Computed properties of SnPt3Ge2 (P6/mmm)

This crystal was modelled from SnCo3Ge2 (P6/mmm; itself a constructed crystal) by replacing Co by Pt.

r2SCAN: meta-GGA DFT (our DFT code), gave the structure
HSE06: hybrid DFT (our DFT code), relaxed for itself
PBEsol: plane-wave DFT (our DFT code), relaxed for itself
PET-OMat-S: machine-learned potential, relaxed for itself

Computing times, on virtual CPUs of a shared AMD EPYC server
Method | k-points | One run
r2SCAN (our DFT code) | 9×9×10 | 52 s on 1 CPU
r2SCAN (GPAW) | 9×9×10 | not given
PBEsol (our DFT code) | 9×9×10 | 42 s on 1 CPU
MS0 (VASP) | 9×9×10 | not given
r2SCAN+rVV10 (our DFT code) | 9×9×10 | 40 s on 1 CPU
HSEsol (our DFT code) | 7×7×8 | 41 s on 6 CPUs
HSE06 (our DFT code) | 7×7×8 | 43 s on 6 CPUs
PET-OMat-S | n/a | under 1 s on 1 CPU
One run is the wall time to compute the 6-atom cell from scratch, at fixed geometry with those k-points, plus any analysis of its bands, orbitals and charges, which differs between methods.

A machine-learned potential finds that this structure, once disturbed, distorts and gains at least 71 meV per atom. HSE06 tends to make a metal's bands too wide and its moments too large, so a GGA is often nearer to measurement. The density of states is a broadened average over interpolated bands, and can be 20% or more from the value at the Fermi level itself.

data_SnPt3Ge2
_symmetry_space_group_name_H-M 'P6/mmm'
_symmetry_Int_Tables_number 191
_cell_length_a 5.925
_cell_length_b 5.925
_cell_length_c 3.727
_cell_angle_alpha 90
_cell_angle_beta 90
_cell_angle_gamma 120
loop_
_atom_site_label
_atom_site_fract_x
_atom_site_fract_y
_atom_site_fract_z
Pt1 0 0.5 0
Ge1 0.3333 0.6667 0.5
Sn1 0 0 0

Property | r2SCAN | HSE06 | PBEsol | PET-OMat-S
Formation energy (eV/atom) | −0.206 | −0.322 | −0.243 | −0.274
Volume per atom (Å³) | 18.89 | 18.77 | 18.60 | 19.22
Bulk modulus (GPa) | n/a | n/a | 146 | 137
Density of states at E_F (states/eV per atom) | 0.47 | 0.30 | 0.63 | n/a
Highest phonon at Γ (cm⁻¹) | 243 | 246 | 240 | 216

It has no band gap in r2SCAN. It has none in HSEsol or HSE06 either. With 11×11×13 k-points in place of 9×9×10, r2SCAN gives a density of states at E_F of 0.39 states/eV per atom.

At 0 K, r2SCAN finds it unstable, with imaginary vibration at the zone centre (down to 32i cm⁻¹).